Relaxed point defects in LaP7 (P21/c)

Each is one defect in a periodic cell, named by the atoms that it adds and removes. Nearby atoms may have rearranged, and its site needn't be the most stable one. Unless it was free, the lattice is the bulk crystal's, which may come from another functional.

Zn in place of one P atom (La8P55Zn, charge -1), loosely relaxed in r2SCAN:
64
Lattice="-6.5839 0 7.9767 -7.5111 0 -7.9753 0 -11.7608 0" pbc="T T T"
P -6.822 -1.2 -6.522
La -8.119 -9.991 -6.276
P -6.566 -7.201 -6.045
P -7.152 -3.309 -5.98
P -8.062 -6.328 -4.659
P -5.535 -9.867 -4.398
P -5.835 -3.703 -4.217
P -9.588 -11.664 -4.068
P -4.863 -0.127 -4.056
P -8.806 -8.178 -3.747
P -9.048 -1.979 -3.699
P -6.624 -5.488 -3.235
P -3.05 -4.692 -2.571
P -10.129 -4.685 -2.513
La -4.413 -7.671 -2.256
La -11.504 -7.565 -2.228
P -2.791 -10.421 -2.099
P -10.427 -2.546 -2.056
P -7.439 -8.477 -2
P -3.373 -2.57 -2.02
Zn -9.438 -10.958 -1.912
P -8.076 -4.539 -1.856
La -6.427 -1.738 -1.743
P -7.312 -10.533 -1.323
P -4.222 -11.354 -0.702
P -11.389 -11.26 -0.737
P -8.835 -7.815 -0.413
P -1.777 -7.774 -0.411
P -2.042 -2.222 -0.267
P -9.155 -2.112 -0.279
P -8.17 -5.788 -0.067
P -1.111 -5.747 -0.081
P -13.039 -5.997 0.108
P -5.988 -6.025 0.079
P -12.078 -9.411 0.218
P -4.964 -9.553 0.308
P -12.356 -3.972 0.404
P -5.317 -3.993 0.387
P -2.796 -0.42 0.716
P -9.996 -0.337 0.71
P -6.335 -1.172 1.435
La -7.638 -9.986 1.686
P -6.056 -7.227 1.896
P -3.608 -9.165 2.045
P -10.751 -9.149 1.984
P -6.676 -3.276 1.978
P -11.353 -1.358 2.119
P -4.269 -1.321 2.08
La -2.694 -4.09 2.248
La -9.739 -4.086 2.25
P -11.092 -7.045 2.585
P -4.004 -7.049 2.567
P -7.528 -6.287 3.261
P -4.958 -9.874 3.634
P -5.359 -3.639 3.762
P -4.252 -0.135 3.908
P -9.272 -11.607 4.051
P -8.311 -8.081 4.196
P -8.587 -1.866 4.371
P -6.117 -5.444 4.701
P -6.993 -8.458 5.966
P -7.586 -4.533 6.084
La -5.951 -1.722 6.251
P -7.297 -10.571 6.486

Zn in place of one P atom (La8P55Zn, charge +1), loosely relaxed in r2SCAN:
64
Lattice="-6.5839 0 7.9767 -7.5111 0 -7.9753 0 -11.7608 0" pbc="T T T"
P -6.589 -1.911 -6.883
La -8.177 -9.825 -6.328
P -6.516 -7.088 -6.066
Zn -7.252 -2.594 -4.788
P -7.96 -6.208 -4.653
P -5.618 -9.919 -4.44
P -4.967 -0.2 -4.134
P -9.735 -11.555 -3.973
P -5.568 -3.803 -3.868
P -8.774 -8.044 -3.781
P -9.123 -1.839 -3.665
P -6.527 -5.554 -3.123
P -10.053 -4.701 -2.61
P -3.031 -4.704 -2.561
La -11.436 -7.628 -2.257
La -4.408 -7.683 -2.246
P -9.844 -10.421 -2.108
P -2.833 -10.433 -2.14
P -7.463 -8.477 -1.997
P -10.403 -2.605 -2.011
P -3.352 -2.601 -1.963
P -8.032 -4.568 -1.843
La -6.364 -1.804 -1.635
P -7.781 -10.596 -1.478
P -11.328 -11.349 -0.756
P -4.226 -11.366 -0.723
P -8.844 -7.804 -0.401
P -1.745 -7.716 -0.405
P -9.065 -2.211 -0.283
P -1.989 -2.239 -0.219
P -1.1 -5.672 -0.068
P -8.177 -5.783 -0.041
P -6.004 -6.047 0.084
P -5.025 -9.572 0.236
P -12.072 -9.523 0.205
P -13.027 -5.797 0.158
P -12.193 -3.772 0.191
P -5.318 -4.019 0.391
P -9.906 -0.433 0.68
P -2.791 -0.426 0.709
P -6.352 -1.191 1.463
La -7.709 -10.001 1.721
P -6.095 -7.237 1.907
P -10.784 -9.208 1.993
P -3.711 -9.181 1.987
P -6.676 -3.305 1.983
P -11.248 -1.479 2.068
P -4.269 -1.347 2.061
La -2.82 -4.152 2.224
La -9.697 -4.14 2.293
P -4.04 -7.073 2.549
P -11.046 -7.089 2.573
P -7.552 -6.301 3.279
P -5.082 -9.873 3.571
P -5.36 -3.692 3.752
P -4.384 -0.126 3.863
P -9.353 -11.658 4.024
P -8.321 -8.102 4.212
P -8.63 -1.896 4.374
P -6.121 -5.486 4.718
P -6.99 -8.456 5.968
P -7.56 -4.517 6.078
La -6.011 -1.737 6.082
P -7.345 -10.57 6.475

Zn in place of one P atom (La8P55Zn, atomic moments summing to 0.5 μB), relaxed in r2SCAN:
64
Lattice="-6.5839 0 7.9767 -7.5111 0 -7.9753 0 -11.7608 0" pbc="T T T"
P -6.82 -1.196 -6.53
La -8.142 -9.985 -6.277
P -6.56 -7.203 -6.063
P -7.159 -3.302 -5.973
P -8.057 -6.333 -4.674
P -5.552 -9.881 -4.427
P -5.83 -3.694 -4.226
P -9.623 -11.67 -4.042
P -4.864 -0.128 -4.05
P -8.802 -8.179 -3.746
P -9.047 -1.951 -3.655
P -6.623 -5.486 -3.252
P -3.057 -4.694 -2.578
P -10.121 -4.681 -2.538
La -4.408 -7.661 -2.259
La -11.508 -7.536 -2.254
P -2.787 -10.426 -2.092
P -7.437 -8.451 -2.001
P -10.448 -2.553 -2.047
P -3.372 -2.573 -2.013
Zn -9.386 -10.986 -1.867
P -8.069 -4.536 -1.869
La -6.392 -1.751 -1.726
P -7.278 -10.51 -1.327
P -4.215 -11.354 -0.689
P -11.398 -11.278 -0.723
P -8.839 -7.804 -0.414
P -1.781 -7.776 -0.413
P -2.049 -2.233 -0.251
P -9.146 -2.107 -0.294
P -8.169 -5.78 -0.075
P -1.118 -5.749 -0.086
P -13.046 -5.993 0.099
P -5.988 -6.021 0.071
P -12.03 -9.424 0.207
P -4.956 -9.547 0.309
P -12.378 -3.959 0.394
P -5.317 -3.99 0.388
P -2.794 -0.424 0.73
P -9.984 -0.346 0.716
P -6.333 -1.169 1.441
La -7.625 -9.985 1.698
P -6.061 -7.224 1.888
P -10.733 -9.153 1.991
P -6.678 -3.276 1.978
P -3.611 -9.162 2.051
P -11.352 -1.349 2.121
P -4.273 -1.313 2.102
La -9.732 -4.103 2.248
La -2.701 -4.121 2.243
P -11.086 -7.047 2.569
P -4.01 -7.044 2.562
P -7.534 -6.29 3.255
P -4.968 -9.86 3.644
P -5.358 -3.643 3.756
P -4.293 -0.128 3.934
P -9.269 -11.609 4.056
P -8.31 -8.084 4.193
P -8.597 -1.874 4.366
P -6.125 -5.446 4.694
P -6.993 -8.456 5.965
P -7.592 -4.538 6.078
La -5.983 -1.753 6.234
P -7.291 -10.571 6.491

Zn in place of one P atom (La8P55Zn, charge +3), loosely relaxed in r2SCAN:
64
Lattice="-6.5839 0 7.9767 -7.5111 0 -7.9753 0 -11.7608 0" pbc="T T T"
P -6.813 -1.176 -6.549
La -8.174 -9.961 -6.315
P -6.568 -7.2 -6.106
P -7.171 -3.284 -5.984
P -8.058 -6.341 -4.712
P -5.573 -9.886 -4.476
P -5.841 -3.684 -4.249
P -4.881 -0.122 -4.022
P -9.528 -11.593 -3.879
P -8.83 -8.161 -3.737
P -9.012 -1.905 -3.617
P -6.645 -5.476 -3.283
P -10.14 -4.658 -2.571
P -3.06 -4.687 -2.606
La -4.419 -7.572 -2.34
La -11.562 -7.512 -2.3
P -2.783 -10.459 -2.094
P -10.481 -2.532 -2.085
P -7.505 -8.278 -1.975
P -3.339 -2.581 -1.997
P -8.093 -4.524 -1.899
La -6.287 -1.886 -1.722
Zn -9.03 -11.379 -1.562
P -6.924 -10.278 -1.27
P -4.158 -11.524 -0.745
P -11.36 -11.255 -0.664
P -8.903 -7.758 -0.37
P -1.827 -7.762 -0.413
P -9.118 -1.93 -0.413
P -2.032 -2.261 -0.217
P -8.211 -5.72 -0.077
P -1.137 -5.739 -0.111
P -5.02 -9.627 -0.044
P -6.037 -5.997 0.031
P -13.066 -5.98 0.066
P -11.95 -9.402 0.193
P -5.325 -3.987 0.394
P -12.395 -3.941 0.373
P -2.746 -0.432 0.766
P -9.999 -0.33 0.797
P -6.273 -1.14 1.531
P -6.159 -7.249 1.82
La -7.712 -10.019 1.898
P -3.854 -9.251 2.021
P -10.715 -9.13 2.001
P -6.67 -3.255 1.996
La -2.717 -4.182 2.209
P -11.376 -1.353 2.163
P -4.2 -1.308 2.188
La -9.723 -4.11 2.274
P -4.106 -7.12 2.477
P -11.094 -7.022 2.532
P -7.582 -6.293 3.222
P -5.045 -9.909 3.689
P -5.355 -3.67 3.75
P -4.224 -0.126 4.034
P -9.281 -11.637 4.059
P -8.339 -8.091 4.193
P -8.588 -1.889 4.361
P -6.143 -5.476 4.656
P -7.03 -8.446 5.979
P -7.59 -4.549 6.042
La -5.995 -1.773 6.215
P -7.289 -10.566 6.515

Zn in place of one P atom (La8P55Zn, charge +2, atomic moments summing to 0.5 μB), loosely relaxed in r2SCAN:
64
Lattice="-6.5839 0 7.9767 -7.5111 0 -7.9753 0 -11.7608 0" pbc="T T T"
P -6.823 -1.185 -6.531
La -8.139 -9.974 -6.315
P -6.569 -7.196 -6.09
P -7.161 -3.301 -6
P -8.067 -6.343 -4.7
P -5.556 -9.873 -4.441
P -5.84 -3.711 -4.253
P -4.873 -0.124 -4.037
P -9.481 -11.625 -3.904
P -8.834 -8.173 -3.743
P -9.019 -1.966 -3.678
P -6.653 -5.488 -3.269
P -3.057 -4.689 -2.598
P -10.147 -4.675 -2.54
La -4.419 -7.587 -2.327
La -11.548 -7.518 -2.278
P -2.787 -10.447 -2.098
P -10.466 -2.536 -2.098
P -7.507 -8.293 -1.978
P -3.345 -2.58 -2.008
P -8.099 -4.531 -1.887
La -6.321 -1.881 -1.751
Zn -9.092 -11.348 -1.588
P -6.966 -10.297 -1.249
P -4.166 -11.52 -0.756
P -11.348 -11.226 -0.684
P -8.899 -7.759 -0.369
P -1.818 -7.761 -0.411
P -9.124 -1.925 -0.412
P -2.031 -2.251 -0.231
P -8.208 -5.722 -0.066
P -1.13 -5.737 -0.104
P -5.041 -9.635 -0.042
P -6.034 -5.992 0.041
P -13.058 -5.984 0.073
P -12.006 -9.385 0.195
P -12.366 -3.956 0.378
P -5.316 -3.98 0.392
P -2.752 -0.427 0.754
P -10.02 -0.324 0.793
P -6.276 -1.129 1.528
P -6.153 -7.244 1.828
La -7.734 -10.007 1.877
P -3.857 -9.252 2.011
P -10.74 -9.126 1.996
P -6.665 -3.246 1.993
La -2.703 -4.145 2.238
P -11.38 -1.374 2.159
P -4.201 -1.311 2.171
La -9.721 -4.076 2.277
P -4.098 -7.122 2.476
P -11.098 -7.016 2.55
P -7.576 -6.284 3.23
P -5.032 -9.921 3.686
P -5.353 -3.66 3.751
P -4.186 -0.131 4.017
P -9.28 -11.632 4.056
P -8.335 -8.084 4.195
P -8.575 -1.879 4.369
P -6.135 -5.467 4.663
P -7.024 -8.448 5.98
P -7.589 -4.545 6.05
La -5.968 -1.756 6.242
P -7.292 -10.567 6.509
